Relaxed crystal structures

Be2Si (Fm-3m), relaxed in PBE:
{"group": "Fm-3m", "cell": {"a": 5.284}, "sites": [["Be", "8c", 0.25, 0.25, 0.25], ["Si", "4a", 0, 0, 0]]}
